Relaxed point defects in HgCd3Li4S6 (P42cm)

Each is one defect in a periodic cell, named by the atoms that it adds and removes. Nearby atoms may have rearranged, and its site needn't be the most stable one. Unless it was free, the lattice is the bulk crystal's, which may come from another functional.

S in place of one Li atom (Cd24Hg8Li31S49, charge +2, atomic moments summing to 0.7 μB), relaxed in r2SCAN+rVV10:
112
Lattice="11.5895 0 0 0 11.5895 0 0 0 17.5058" pbc="T T T"
Hg 0.003 0.001 0.023
Hg 11.588 5.791 0.023
S 1.455 7.313 1.447
S 10.136 10.071 1.447
S 1.449 1.477 1.487
S 7.204 1.466 1.45
S 4.387 4.328 1.451
S 10.142 4.317 1.487
S 7.265 7.246 1.489
S 4.326 10.137 1.488
Cd 3.008 5.906 2.814
Cd 8.582 11.476 2.813
Cd 2.886 0.013 2.928
Cd 8.704 5.782 2.928
Cd 5.795 8.691 2.915
Cd 0.001 2.896 2.991
Cd 5.796 2.897 2.964
Cd 0 8.691 2.964
S 10.041 1.326 4.336
S 1.549 4.468 4.337
S 4.299 1.471 4.542
S 7.293 4.322 4.542
S 10.185 7.174 4.547
S 4.384 7.268 4.511
S 7.208 10.114 4.511
S 1.407 10.208 4.547
Li 8.641 2.72 5.541
Li 2.954 3.075 5.538
Li 0.168 5.83 5.615
Li 5.851 5.812 5.626
Li 8.654 8.608 5.552
Li 2.937 8.774 5.553
Li 11.421 11.55 5.612
Li 5.741 11.57 5.626
Li 2.961 5.857 5.916
Li 8.63 11.526 5.916
Li 2.817 0.093 5.975
Li 5.796 2.897 6.03
Li 8.776 5.699 5.973
Li 0.001 8.691 6.019
Li 5.796 8.691 6.056
S 0.005 2.89 6.439
S 7.24 1.404 7.111
S 4.351 4.39 7.111
S 7.32 7.17 7.128
S 1.504 7.265 7.122
S 10.087 10.118 7.122
S 4.272 10.212 7.129
S 1.252 1.669 7.499
S 10.346 4.117 7.491
Cd 2.954 8.718 8.69
Cd 8.634 8.667 8.689
Hg 5.813 5.852 8.764
Hg 5.776 11.534 8.765
Cd 8.47 2.625 8.88
Cd 3.119 3.171 8.881
Hg 0.35 6.186 9.035
Hg 11.238 11.201 9.035
S 4.345 1.46 10.214
S 7.243 4.334 10.214
S 4.328 7.265 10.215
S 10.095 7.302 10.245
S 1.492 10.081 10.246
S 7.261 10.12 10.215
S 10.106 1.417 10.321
S 1.482 4.38 10.321
Cd 2.891 0.028 11.729
Cd 8.697 5.766 11.729
Cd 5.794 8.692 11.722
Cd 0 2.898 11.758
Cd 5.795 2.897 11.757
Cd 2.956 5.843 11.809
Cd 0 8.691 11.796
Cd 8.634 11.54 11.809
S 7.24 7.228 13.236
S 4.349 10.155 13.236
S 1.438 1.444 13.261
S 7.218 1.442 13.289
S 4.372 4.353 13.289
S 10.151 4.351 13.261
S 1.443 7.24 13.297
S 10.146 10.144 13.297
Li 2.889 2.907 14.394
Li 8.701 2.886 14.394
Li 2.899 8.713 14.391
Li 8.691 8.67 14.391
Li 11.585 0.01 14.465
Li 0.005 5.785 14.465
Li 5.814 5.799 14.456
Li 5.776 11.585 14.456
Li 2.89 0.01 14.789
Li 0 2.897 14.841
Li 5.795 2.897 14.84
Li 8.699 5.785 14.789
Li 5.795 8.691 14.777
Li 2.905 5.801 14.86
Li 0 8.692 14.857
Li 8.685 11.582 14.86
S 4.314 1.463 15.916
S 10.129 1.457 15.942
S 1.462 4.336 15.941
S 7.277 4.331 15.917
S 10.129 7.23 15.918
S 4.351 7.272 15.929
S 7.238 10.111 15.929
S 1.462 10.154 15.918
Cd 2.901 2.9 17.492
Cd 8.691 2.895 17.491
Hg 5.831 5.801 17.473
Cd 2.907 8.728 17.453
Cd 8.683 8.656 17.454
Hg 5.758 11.582 17.473

S in place of one Hg atom (Cd24Hg7Li32S49, charge +2), loosely relaxed in r2SCAN+rVV10:
112
Lattice="11.5895 0 0 0 11.5895 0 0 0 17.5058" pbc="T T T"
Hg 5.729 5.843 0.035
Cd 8.541 3.053 0.14
S 11.553 0.034 0.223
S 1.144 1.353 1.469
S 7.176 1.463 1.475
S 4.259 4.308 1.47
S 10.131 4.421 1.475
S 1.484 7.304 1.458
S 7.271 7.322 1.466
S 4.29 10.109 1.457
S 10.231 10.441 1.465
Cd 5.744 2.928 2.985
Cd 2.876 5.823 2.977
Cd 8.658 5.849 2.984
Cd 0.072 8.7 2.98
Cd 5.765 8.712 2.975
Cd 2.893 11.514 2.983
Cd 8.577 0.172 3.086
Cd 11.415 3.014 3.087
S 4.287 1.438 4.468
S 1.431 4.349 4.502
S 7.23 4.359 4.494
S 4.347 7.242 4.508
S 10.151 7.303 4.466
S 1.414 10.175 4.537
S 7.239 10.158 4.501
S 10.14 1.449 4.594
Li 5.766 0.011 5.691
Li 2.873 2.895 5.663
Li 8.669 2.919 5.688
Li 5.789 5.801 5.709
Li 11.58 5.825 5.69
Li 2.888 8.7 5.651
Li 8.694 8.715 5.663
Li 11.584 0.008 5.78
Li 5.785 2.922 6.044
Li 8.671 5.807 6.042
Li 2.89 0.014 6.075
Li 0.007 2.924 6.135
Li 2.904 5.81 6.063
Li 5.782 8.687 6.061
Li 11.576 8.7 6.072
Li 8.667 11.583 6.133
S 1.459 1.457 7.197
S 7.215 1.477 7.167
S 4.334 4.341 7.164
S 10.113 4.375 7.167
S 1.454 7.258 7.162
S 7.249 7.256 7.163
S 4.332 10.135 7.162
S 10.133 10.131 7.195
Cd 2.932 2.881 8.731
Cd 8.681 2.908 8.716
Cd 2.921 8.668 8.725
Cd 8.708 8.658 8.73
Hg 0.031 5.786 8.779
Hg 5.821 5.769 8.781
Hg 0.018 11.569 8.816
Hg 5.804 11.558 8.779
S 4.352 1.446 10.245
S 10.118 1.47 10.217
S 1.482 4.309 10.225
S 4.354 7.236 10.236
S 10.145 7.24 10.244
S 1.49 10.101 10.245
S 7.282 10.108 10.225
S 7.274 4.316 10.274
Cd 0.018 2.873 11.681
Cd 5.81 2.855 11.722
Cd 2.933 5.752 11.695
Cd 8.736 5.782 11.721
Cd 0.028 8.664 11.708
Cd 5.839 8.658 11.694
Cd 2.927 11.564 11.707
Cd 8.715 11.571 11.682
S 1.446 7.159 13.242
S 4.43 10.143 13.241
S 1.426 1.416 13.266
S 7.286 1.399 13.314
S 4.377 4.314 13.284
S 10.191 4.304 13.314
S 7.277 7.214 13.283
S 10.176 10.165 13.267
Li 8.363 3.227 14.078
Li 2.899 2.855 14.335
Li 2.916 8.674 14.258
Li 8.736 8.693 14.333
Li 0.019 5.755 14.445
Li 5.78 5.811 14.411
Li 0.214 11.379 14.382
Li 5.837 11.568 14.445
Li 0.065 8.615 14.745
Li 2.978 11.524 14.742
Li 0.014 2.79 14.784
Li 5.738 2.887 14.849
Li 2.891 5.753 14.796
Li 8.703 5.852 14.848
Li 5.837 8.699 14.796
Li 8.804 11.576 14.79
S 1.564 10.028 15.76
S 1.413 4.276 15.938
S 7.265 4.325 15.929
S 4.37 7.22 15.894
S 7.314 10.176 15.937
S 4.299 1.428 15.955
S 10.162 7.29 15.955
S 10.395 1.196 16.516
Cd 2.874 2.878 17.445
Cd 2.903 8.69 17.381
Cd 8.699 8.705 17.442
Hg 0.069 5.84 17.49
Hg 5.755 11.53 17.49

S in place of one Hg atom (Cd24Hg7Li32S49, charge +1, atomic moments summing to 0.6 μB), relaxed in r2SCAN+rVV10:
112
Lattice="11.5895 0 0 0 11.5895 0 0 0 17.5058" pbc="T T T"
Hg 0.048 5.818 0.005
Hg 5.738 5.849 0.035
Hg 5.773 11.544 0.005
Cd 8.593 2.998 0.089
S 11.383 0.209 0.33
S 1.394 1.542 1.452
S 7.213 1.453 1.488
S 4.304 4.336 1.491
S 10.138 4.378 1.488
S 1.48 7.283 1.476
S 7.252 7.283 1.491
S 4.308 10.111 1.476
S 10.047 10.193 1.452
Cd 0.004 8.714 2.934
Cd 2.876 11.584 2.935
Cd 8.622 0.051 3.032
Cd 5.773 2.91 2.981
Cd 11.537 2.968 3.033
Cd 2.881 5.817 2.983
Cd 8.679 5.817 2.981
Cd 5.773 8.708 2.983
S 4.312 1.44 4.49
S 10.146 1.444 4.529
S 1.438 4.373 4.538
S 7.231 4.359 4.513
S 4.348 7.241 4.524
S 10.149 7.277 4.49
S 1.416 10.173 4.488
S 7.216 10.151 4.538
Li 2.881 8.708 5.625
Li 5.765 0.01 5.705
Li 11.582 0.008 5.725
Li 2.885 2.901 5.652
Li 8.685 2.905 5.651
Li 5.79 5.799 5.711
Li 11.58 5.825 5.705
Li 8.689 8.704 5.652
Li 2.884 0.007 6.036
Li 5.787 2.91 6.038
Li 8.68 5.804 6.038
Li 11.583 8.706 6.035
Li 8.677 0.001 6.085
Li 0 2.913 6.086
Li 2.899 5.81 6.065
Li 5.78 8.691 6.065
S 1.457 1.456 7.175
S 7.231 1.47 7.169
S 4.338 4.339 7.174
S 10.12 4.359 7.169
S 1.449 7.27 7.168
S 7.251 7.252 7.174
S 4.32 10.14 7.168
S 10.134 10.133 7.175
Cd 2.922 2.875 8.723
Cd 8.688 2.901 8.716
Cd 2.911 8.678 8.729
Cd 8.715 8.668 8.723
Hg 0.028 5.786 8.775
Hg 5.822 5.768 8.782
Hg 0.017 11.572 8.787
Hg 5.804 11.562 8.775
S 4.341 1.441 10.247
S 10.127 1.463 10.22
S 1.478 4.304 10.229
S 4.349 7.24 10.234
S 10.149 7.249 10.248
S 1.477 10.113 10.246
S 7.286 10.112 10.229
S 7.278 4.312 10.273
Cd 0.023 2.862 11.698
Cd 5.805 2.855 11.722
Cd 2.923 5.761 11.698
Cd 8.735 5.785 11.722
Cd 0.022 8.682 11.728
Cd 5.829 8.667 11.698
Cd 2.908 11.568 11.727
Cd 8.728 11.567 11.699
S 1.45 7.177 13.241
S 4.412 10.14 13.241
S 1.417 1.407 13.289
S 7.283 1.4 13.303
S 4.374 4.321 13.275
S 10.189 4.307 13.303
S 7.269 7.216 13.275
S 10.183 10.174 13.29
Li 8.393 3.197 14.115
Li 2.898 2.86 14.348
Li 2.892 8.697 14.306
Li 8.729 8.693 14.348
Li 0.02 5.763 14.447
Li 5.78 5.81 14.426
Li 5.827 11.569 14.446
Li 0.175 11.416 14.493
Li 0.012 2.807 14.816
Li 5.754 2.894 14.833
Li 2.895 5.774 14.788
Li 8.695 5.836 14.833
Li 0.064 8.626 14.79
Li 5.815 8.695 14.788
Li 2.965 11.525 14.788
Li 8.784 11.578 14.818
S 1.553 10.038 15.815
S 4.334 1.438 15.932
S 1.436 4.307 15.916
S 7.267 4.322 15.927
S 4.364 7.225 15.901
S 10.152 7.256 15.932
S 7.283 10.153 15.916
S 10.329 1.263 16.41
Cd 2.941 2.933 17.425
Cd 8.655 8.647 17.426
Cd 2.893 8.698 17.419

S in place of one Cd atom (Cd23Hg8Li32S49, charge +2), loosely relaxed in r2SCAN+rVV10:
112
Lattice="11.5895 0 0 0 11.5895 0 0 0 17.5058" pbc="T T T"
S 2.897 2.893 0.302
Hg 11.293 6.116 0.263
S 1.565 1.742 1.429
S 7.22 1.452 1.465
S 4.125 4.282 1.47
S 10.06 4.338 1.475
S 7.172 7.216 1.517
S 1.488 7.329 1.479
S 10.065 10.091 1.54
S 4.362 10.174 1.459
Cd 2.976 0.035 2.96
Cd 8.641 0.046 2.997
Cd 5.786 2.848 2.979
Cd 8.645 5.799 3.018
Cd 0.02 8.722 3.021
Cd 5.754 8.736 2.995
Cd 11.533 3.057 3.051
Cd 2.775 5.857 3.064
S 4.347 1.463 4.541
S 10.176 1.458 4.479
S 7.18 4.342 4.496
S 4.341 7.227 4.508
S 10.152 7.235 4.502
S 7.235 10.149 4.52
S 1.458 10.228 4.468
S 1.433 4.374 4.596
Li 8.684 2.899 5.628
Li 2.896 8.728 5.624
Li 8.697 8.693 5.649
Li 0.01 0.028 5.725
Li 5.797 0.005 5.722
Li 2.901 2.908 5.698
Li 5.777 5.793 5.732
Li 11.573 5.821 5.761
Li 2.902 0.014 6.072
Li 5.796 2.905 6.083
Li 11.58 2.899 6.114
Li 2.909 5.828 6.123
Li 8.686 5.805 6.062
Li 5.81 8.706 6.071
Li 11.584 8.714 6.056
Li 8.69 11.582 6.064
S 1.462 1.457 7.184
S 7.262 1.458 7.166
S 4.341 4.34 7.19
S 10.109 4.348 7.173
S 1.446 7.292 7.173
S 7.254 7.252 7.17
S 4.339 10.136 7.166
S 10.137 10.138 7.168
Cd 2.908 2.89 8.741
Cd 8.701 2.881 8.731
Cd 2.921 8.694 8.731
Cd 8.721 8.668 8.726
Hg 0.002 5.805 8.769
Hg 5.827 5.78 8.788
Hg 0.024 11.564 8.785
Hg 5.823 11.57 8.779
S 4.347 1.446 10.227
S 10.159 1.46 10.227
S 1.459 4.334 10.223
S 4.336 7.233 10.229
S 7.281 10.098 10.23
S 7.269 4.306 10.255
S 10.136 7.239 10.27
S 1.491 10.121 10.255
Cd 2.929 0.004 11.713
Cd 0.032 2.881 11.698
Cd 5.786 2.874 11.71
Cd 8.703 5.75 11.719
Cd 2.919 5.759 11.694
Cd 5.82 8.649 11.683
Cd 0.039 8.679 11.703
Cd 8.732 11.566 11.671
S 7.297 1.427 13.216
S 4.35 10.068 13.224
S 1.5 1.499 13.286
S 4.31 4.309 13.29
S 10.188 4.304 13.321
S 1.467 7.18 13.306
S 7.253 7.2 13.279
S 10.187 10.137 13.269
Li 11.244 6.121 14.12
Li 0.044 0.034 14.331
Li 2.916 8.636 14.346
Li 8.637 8.757 14.33
Li 5.818 11.551 14.302
Li 8.71 2.868 14.352
Li 5.769 5.762 14.364
Li 3.045 2.762 14.514
Li 5.857 2.826 14.719
Li 2.948 11.527 14.72
Li 8.706 0.022 14.768
Li 0.13 2.892 14.843
Li 2.901 5.678 14.834
Li 8.616 5.79 14.83
Li 0.015 8.747 14.797
Li 5.78 8.673 14.79
S 4.458 1.323 15.723
S 10.174 1.503 15.932
S 7.218 4.292 15.934
S 4.285 7.217 15.928
S 10.111 7.276 15.916
S 7.282 10.113 15.894
S 1.485 10.159 15.931
S 1.779 4.031 16.543
Hg 11.278 11.283 17.283
Hg 5.757 0.063 17.404
Hg 5.859 5.861 17.39
Cd 8.652 2.865 17.477
Cd 2.947 8.748 17.473
Cd 8.57 8.682 17.499

S in place of one Cd atom (Cd23Hg8Li32S49, charge +1, atomic moments summing to 0.7 μB), loosely relaxed in r2SCAN+rVV10:
112
Lattice="11.5895 0 0 0 11.5895 0 0 0 17.5058" pbc="T T T"
Hg 5.832 5.8 0.021
S 2.479 2.77 0.199
Hg 11.39 6.029 0.223
S 1.24 1.573 1.363
S 7.271 1.433 1.497
S 4.397 4.379 1.489
S 10.028 4.36 1.488
S 1.527 7.264 1.509
S 7.235 7.31 1.496
S 10.125 10.092 1.541
S 4.336 10.184 1.458
Cd 2.922 0.07 2.915
Cd 8.69 0.011 3.005
Cd 5.832 2.921 2.955
Cd 2.978 5.78 2.994
Cd 8.627 5.851 3.01
Cd 0.052 8.678 3.002
Cd 5.765 8.755 2.985
Cd 11.478 3.06 3.061
S 4.342 1.474 4.484
S 10.168 1.454 4.525
S 1.454 4.381 4.527
S 7.246 4.361 4.547
S 10.163 7.245 4.521
S 4.359 7.281 4.542
S 1.451 10.235 4.463
S 7.24 10.164 4.54
Li 8.697 8.697 5.649
Li 2.889 8.751 5.624
Li 0.01 0.021 5.731
Li 5.785 0.027 5.696
Li 2.9 2.914 5.65
Li 8.7 2.899 5.665
Li 0.009 5.812 5.727
Li 5.802 5.82 5.709
Li 2.912 0.03 6.026
Li 5.8 2.927 6.038
Li 11.574 8.709 6.043
Li 8.677 0.002 6.078
Li 0.015 2.901 6.093
Li 2.913 5.845 6.061
Li 8.7 5.795 6.067
Li 5.801 8.708 6.075
S 1.479 1.459 7.18
S 7.242 1.477 7.172
S 10.14 4.344 7.186
S 4.334 4.353 7.16
S 1.454 7.291 7.162
S 7.267 7.259 7.18
S 10.141 10.146 7.175
S 4.335 10.157 7.17
Cd 2.922 2.901 8.723
Cd 8.692 2.897 8.733
Cd 2.927 8.691 8.723
Cd 8.725 8.682 8.73
Hg 0.026 5.806 8.768
Hg 5.817 5.779 8.766
Hg 0.038 11.573 8.782
Hg 5.811 11.587 8.782
S 4.339 1.462 10.239
S 10.153 1.462 10.218
S 1.489 4.343 10.228
S 4.338 7.231 10.231
S 7.278 10.112 10.229
S 7.245 4.309 10.256
S 10.141 7.24 10.259
S 1.489 10.11 10.252
Cd 0.043 2.882 11.682
Cd 5.771 2.888 11.744
Cd 2.938 5.763 11.731
Cd 8.691 5.764 11.707
Cd 0.04 8.665 11.715
Cd 5.822 8.654 11.687
Cd 2.926 11.582 11.718
Cd 8.728 11.58 11.68
S 7.284 1.434 13.222
S 4.358 10.076 13.23
S 1.481 1.468 13.278
S 4.303 4.311 13.336
S 10.178 4.312 13.283
S 1.467 7.175 13.318
S 7.245 7.199 13.274
S 10.179 10.129 13.257
Li 11.309 6.043 14.209
Li 8.646 8.738 14.343
Li 5.816 11.559 14.341
Li 0.033 0.006 14.366
Li 8.683 2.901 14.37
Li 5.773 5.771 14.439
Li 2.946 8.614 14.373
Li 3.006 2.748 14.523
Li 8.686 0.007 14.751
Li 0.029 2.851 14.759
Li 5.852 2.86 14.791
Li 8.644 5.806 14.814
Li 0.022 8.729 14.789
Li 5.787 8.67 14.806
Li 2.967 11.517 14.752
Li 2.88 5.656 14.927
S 4.457 1.34 15.768
S 10.123 1.466 15.902
S 7.26 4.333 15.929
S 4.314 7.213 15.934
S 10.144 7.264 15.921
S 1.492 10.133 15.921
S 7.278 10.116 15.896
S 1.458 3.99 16.413
Hg 11.37 11.362 17.325
Hg 5.772 0.088 17.448
Cd 8.65 2.862 17.47
Cd 2.942 8.705 17.479
Cd 8.651 8.727 17.478

Li in place of one S atom (Cd24Hg8Li33S47, charge +1), relaxed in r2SCAN+rVV10:
112
Lattice="11.5895 0 0 0 11.5895 0 0 0 17.5058" pbc="T T T"
Cd 2.732 2.719 0.019
Hg 0.785 0.707 0.373
S 4.218 4.222 1.433
S 10.093 4.434 1.368
S 7.257 7.276 1.391
S 4.425 10.102 1.368
S 10.304 10.304 1.413
S 7.253 1.498 1.487
S 1.508 7.249 1.487
Cd 11.472 8.574 2.85
Cd 5.779 2.932 2.934
Cd 2.934 5.778 2.944
Cd 8.623 5.832 2.917
Cd 5.814 8.641 2.925
Cd 8.575 11.468 2.853
Li 11.58 0.007 2.984
Cd 3.17 11.422 2.985
Cd 11.351 3.247 3.073
S 10.235 1.385 4.407
S 1.38 10.245 4.392
S 4.319 1.463 4.487
S 1.464 4.337 4.516
S 7.251 4.338 4.488
S 10.136 7.205 4.502
S 4.336 7.252 4.494
S 7.208 10.136 4.505
Li 8.717 2.849 5.6
Li 2.849 8.733 5.588
Li 8.67 8.669 5.63
Li 5.783 0.017 5.697
Li 2.897 2.896 5.697
Li 0.014 5.798 5.718
Li 5.799 5.801 5.679
Li 0.025 0.027 5.876
Li 5.83 2.928 6.042
Li 8.677 5.771 6.034
Li 5.769 8.681 6.04
Li 11.525 8.666 6.006
Li 8.653 11.525 6.022
Li 2.901 0.059 6.054
Li 0.06 2.9 6.099
Li 2.922 5.841 6.058
S 7.269 1.448 7.12
S 4.341 4.342 7.145
S 10.139 4.324 7.129
S 1.441 7.286 7.124
S 7.253 7.253 7.145
S 4.318 10.148 7.122
S 1.471 1.457 7.223
S 10.14 10.141 7.153
Cd 8.689 2.895 8.696
Cd 2.901 8.697 8.695
Cd 8.694 8.688 8.711
Cd 2.932 2.923 8.756
Hg 5.807 5.801 8.785
Hg 11.586 5.801 8.777
Hg 5.8 11.575 8.772
Hg 11.576 11.568 8.869
S 4.362 1.463 10.231
S 10.108 1.482 10.233
S 7.269 4.33 10.21
S 1.468 4.352 10.229
S 4.332 7.268 10.206
S 10.133 7.272 10.225
S 1.486 10.104 10.239
S 7.278 10.132 10.222
Cd 2.909 0.007 11.713
Cd 8.697 0.002 11.738
Cd 0.01 2.9 11.713
Cd 5.829 2.897 11.721
Cd 2.904 5.82 11.717
Cd 8.697 5.793 11.703
Cd 0.007 8.689 11.739
Cd 5.803 8.69 11.698
S 4.367 4.361 13.244
S 1.441 1.435 13.253
S 7.264 1.458 13.286
S 10.152 4.363 13.255
S 1.461 7.249 13.283
S 7.247 7.24 13.252
S 4.374 10.146 13.251
S 10.189 10.182 13.269
Li 2.909 2.898 14.34
Li 8.715 8.711 14.33
Li 8.771 2.861 14.42
Li 5.805 5.798 14.428
Li 11.586 5.812 14.407
Li 2.87 8.757 14.408
Li 5.823 11.582 14.402
Li 0.025 0.017 14.553
Li 5.801 2.912 14.793
Li 11.581 2.907 14.775
Li 2.915 5.789 14.793
Li 8.689 5.8 14.805
Li 5.806 8.686 14.801
Li 0.018 8.761 14.849
Li 2.918 11.572 14.77
Li 8.776 0.016 14.856
S 4.315 1.474 15.92
S 1.481 4.303 15.928
S 7.259 4.33 15.939
S 4.339 7.247 15.932
S 10.136 7.282 15.921
S 7.292 10.131 15.917
S 10.233 1.455 15.992
S 1.467 10.209 15.977
Hg 5.873 0.084 17.408
Cd 8.728 2.842 17.427
Hg 0.097 5.866 17.41
Cd 2.862 8.713 17.422
Hg 5.733 5.726 17.491
Cd 8.791 8.785 17.498

Li in place of one S atom (Cd24Hg8Li33S47, charge +3), relaxed in r2SCAN+rVV10:
112
Lattice="11.5895 0 0 0 11.5895 0 0 0 17.5058" pbc="T T T"
Hg 6.123 0.012 0.008
S 4.316 10.161 1.345
S 10.061 4.412 1.417
S 1.429 7.199 1.533
S 7.224 7.292 1.502
S 7.307 1.51 1.552
S 4.401 4.395 1.602
S 10.072 10.048 1.618
Cd 8.633 5.843 3.01
Cd 5.78 8.689 2.994
Cd 8.67 0.015 3.062
Cd 5.819 2.884 3.062
Cd 2.877 5.808 3.052
Cd 0.045 8.628 3.066
Cd 11.169 3.312 3.295
Cd 3.321 11.156 3.374
S 4.312 7.298 4.534
S 7.164 10.182 4.528
S 10.152 1.442 4.565
S 4.343 1.459 4.579
S 1.432 4.35 4.57
S 7.252 4.353 4.556
S 10.139 7.218 4.555
S 1.416 10.16 4.578
Li 8.661 8.71 5.644
Li 2.851 2.874 5.727
Li 8.672 2.887 5.742
Li 5.778 5.821 5.709
Li 0.014 0.039 5.8
Li 5.793 0.035 5.826
Li 0.002 5.812 5.807
Li 2.854 8.69 5.764
Li 8.66 0.017 6.123
Li 5.813 2.932 6.133
Li 2.884 5.83 6.116
Li 8.681 5.802 6.095
Li 5.776 8.705 6.086
Li 11.553 8.672 6.14
Li 11.588 2.904 6.214
Li 2.874 0.019 6.26
S 7.239 1.471 7.225
S 4.319 4.358 7.172
S 10.109 4.358 7.213
S 1.439 7.258 7.224
S 7.235 7.265 7.168
S 4.341 10.126 7.217
S 10.108 10.148 7.176
S 1.436 1.474 7.266
Cd 8.669 8.695 8.722
Cd 8.661 2.932 8.771
Cd 2.898 2.952 8.763
Hg 5.791 5.817 8.771
Hg 11.549 5.821 8.838
Cd 2.901 8.68 8.772
Hg 5.804 11.584 8.84
Hg 11.526 11.575 8.835
S 4.328 1.489 10.229
S 1.441 10.115 10.234
S 10.081 1.479 10.257
S 1.453 4.365 10.258
S 7.235 4.366 10.263
S 4.339 7.259 10.261
S 10.085 7.286 10.266
S 7.256 10.11 10.262
Cd 2.899 11.585 11.635
Cd 5.776 2.916 11.695
Cd 11.545 2.938 11.672
Cd 2.89 5.819 11.712
Cd 8.666 5.816 11.73
Cd 5.791 8.688 11.724
Cd 11.57 8.706 11.707
Cd 8.674 11.587 11.709
S 1.419 1.447 13.2
S 7.188 1.431 13.271
S 4.326 4.344 13.286
S 10.134 4.369 13.292
S 7.218 7.243 13.309
S 1.439 7.282 13.283
S 4.332 10.168 13.269
S 10.16 10.176 13.292
Li 2.813 2.918 14.265
Li 8.597 2.956 14.285
Li 8.731 8.678 14.317
Li 11.575 0.07 14.352
Li 5.778 5.772 14.399
Li 11.555 5.858 14.379
Li 2.937 8.684 14.358
Li 5.805 11.543 14.413
Li 2.855 0.044 14.573
Li 8.671 0.04 14.716
Li 5.742 2.84 14.738
Li -0.001 2.909 14.706
Li 2.847 5.817 14.713
Li 8.668 5.808 14.825
Li 0.051 8.749 14.777
Li 5.792 8.67 14.783
S 10.126 1.506 15.906
S 1.426 4.34 15.906
S 7.184 4.303 15.912
S 4.316 7.215 15.914
S 10.151 7.305 15.914
S 7.288 10.116 15.904
S 4.266 1.412 16.011
S 1.501 10.236 16.044
Cd 3.328 3.438 17.176
Hg 11.003 11.263 17.263
Li 3.017 11.523 17.347
Cd 8.647 2.928 17.455
Hg 5.861 5.844 17.494
Hg 11.579 5.846 17.463
Cd 2.855 8.492 17.491
Cd 8.674 8.637 17.484

Li in place of one S atom (Cd24Hg8Li33S47, charge -1), relaxed in r2SCAN+rVV10:
112
Lattice="11.5895 0 0 0 11.5895 0 0 0 17.5058" pbc="T T T"
Cd 8.794 2.854 0.019
Hg 11.53 5.662 0.043
Cd 2.857 8.794 0.021
Hg 5.661 11.525 0.044
Hg 5.802 5.801 0.067
Cd 8.776 8.776 0.078
S 7.211 1.457 1.439
S 4.25 4.248 1.444
S 1.461 7.208 1.44
S 10.301 10.297 1.437
S 7.277 7.279 1.54
S 10.343 4.095 1.637
S 4.091 10.347 1.639
Cd 2.551 0.593 2.878
Cd 0.578 2.558 2.882
Cd 5.779 2.877 2.943
Cd 8.775 5.678 2.897
Cd 2.878 5.773 2.945
Cd 11.506 8.568 2.877
Cd 5.675 8.777 2.897
Cd 8.57 11.502 2.876
Li 11.482 11.482 3.125
S 10.139 1.32 4.489
S 7.237 4.337 4.483
S 4.337 7.236 4.483
S 10.111 7.193 4.513
S 1.32 10.14 4.487
S 7.194 10.109 4.513
S 4.391 1.463 4.553
S 1.462 4.393 4.558
Li 8.7 2.84 5.557
Li 2.927 2.928 5.641
Li 2.841 8.701 5.556
Li 8.661 8.659 5.626
Li 5.788 5.788 5.655
Li 11.574 5.79 5.696
Li 5.788 11.574 5.691
Li 2.875 0.003 5.939
Li 0.004 2.874 5.943
Li 11.548 11.549 5.869
Li 5.798 2.89 6.033
Li 2.889 5.798 6.035
Li 8.671 5.756 6.016
Li 5.758 8.669 6.017
Li 11.55 8.689 6.007
Li 8.687 11.546 6.008
S 10.132 4.297 7.137
S 4.297 10.133 7.135
S 1.448 1.448 7.158
S 7.258 1.433 7.157
S 4.344 4.343 7.176
S 7.236 7.235 7.155
S 1.434 7.259 7.159
S 10.1 10.099 7.209
Cd 2.889 2.891 8.713
Cd 8.691 2.879 8.701
Hg 11.571 5.776 8.75
Cd 2.881 8.691 8.7
Cd 8.659 8.658 8.74
Hg 5.775 11.573 8.748
Hg 5.788 5.788 8.78
Hg 11.588 11.587 8.808
S 4.324 1.457 10.232
S 10.113 1.465 10.248
S 1.455 4.324 10.234
S 7.27 4.324 10.223
S 10.125 7.245 10.241
S 4.325 7.27 10.222
S 1.466 10.113 10.247
S 7.245 10.125 10.238
Cd 5.796 2.896 11.709
Cd 11.584 2.894 11.74
Cd 2.897 5.796 11.709
Cd 8.677 5.795 11.73
Cd 5.798 8.676 11.729
Cd 11.57 8.697 11.74
Cd 2.897 11.583 11.738
Cd 8.697 11.568 11.74
S 7.252 1.459 13.249
S 1.461 7.252 13.249
S 1.424 1.421 13.277
S 4.393 4.392 13.263
S 10.151 4.384 13.263
S 7.234 7.233 13.293
S 4.386 10.149 13.261
S 10.135 10.134 13.3
Li 2.914 2.91 14.322
Li 5.821 0.016 14.437
Li 8.759 2.864 14.413
Li 0.019 5.819 14.437
Li 2.87 8.755 14.411
Li 5.812 5.81 14.534
Li 8.682 8.679 14.45
Li 11.574 11.572 14.579
Li -0.001 2.911 14.817
Li 5.881 2.928 14.788
Li 8.705 5.786 14.837
Li 2.93 5.88 14.789
Li 5.788 8.703 14.837
Li 2.915 11.584 14.813
Li 8.678 0 14.858
Li -0.001 8.677 14.856
S 4.416 1.479 15.843
S 1.482 4.414 15.846
S 10.1 1.484 15.878
S 1.488 10.095 15.874
S 7.291 4.346 16.008
S 10.123 7.241 15.999
S 4.347 7.291 16.008
S 7.243 10.123 15.998
Hg 0.949 0.93 17.403
Cd 2.856 2.854 17.378
